Relaxed point defects in CuAlS2 (I-42d)

Each is one defect in a periodic cell, named by the atoms that it adds and removes. Nearby atoms may have rearranged, and its site needn't be the most stable one. Unless it was free, the lattice is the bulk crystal's, which may come from another functional.

One Cu vacancy (Al16Cu15S32), relaxed in r2SCAN:
63
Lattice="-10.5914 0 0 0 -10.5914 0 15.8871 15.8871 10.4743" pbc="T T T"
Al -7.967 -7.967 0.03
Cu -5.296 -5.296 0
Cu 0 -5.296 0.002
Al -2.625 -2.624 0.03
S -6.652 -6.615 1.306
S -1.361 -6.624 1.311
S -3.939 -3.976 1.306
S 1.361 -3.967 1.311
S -6.653 -1.331 1.308
S -1.343 -1.295 1.276
S -3.938 1.331 1.308
S 1.343 1.295 1.276
Al -2.647 -5.296 2.616
Al 2.647 -5.296 2.616
Cu -5.295 -2.65 2.617
Cu -0.019 -2.62 2.592
Al -2.632 -0.032 2.582
Al 2.632 0.032 2.582
Cu -5.296 2.65 2.617
Cu 0.019 2.62 2.592
S -1.32 -4.003 3.925
S 3.973 -4.009 3.934
S -3.974 -1.288 3.927
S 1.332 -1.286 3.916
S -1.332 1.286 3.916
S 3.974 1.288 3.927
S -3.973 4.009 3.934
S 1.32 4.003 3.925
Cu 2.645 -2.641 5.238
Al 0 0 5.218
Al 5.296 0 5.237
Cu -2.645 2.641 5.238
Cu 2.655 2.651 5.236
Al 0 5.296 5.237
Cu 7.936 7.941 5.236
Al 5.296 5.296 5.257
S 1.287 1.323 6.54
S 6.584 1.322 6.548
S 9.299 3.975 6.549
S 1.293 6.616 6.549
S 4.007 9.269 6.548
S 9.305 9.268 6.54
S 4.01 3.963 6.558
S 6.582 6.628 6.558
Al 10.591 2.648 7.859
Al 5.327 2.663 7.892
Cu 2.676 5.315 7.883
Cu 7.915 5.276 7.883
Al 5.264 7.928 7.892
Al 10.591 7.943 7.859
Cu 2.646 10.591 7.857
Cu 7.945 10.592 7.857
S 11.92 3.935 9.163
S 6.59 3.952 9.198
S 4.001 6.639 9.198
S 9.263 6.657 9.163
S 6.627 9.234 9.166
S 11.911 9.235 9.168
S 3.965 11.949 9.166
S 9.272 11.948 9.168
Al 13.263 7.92 10.444
Al 7.92 13.262 10.444
Cu 10.591 5.296 10.472
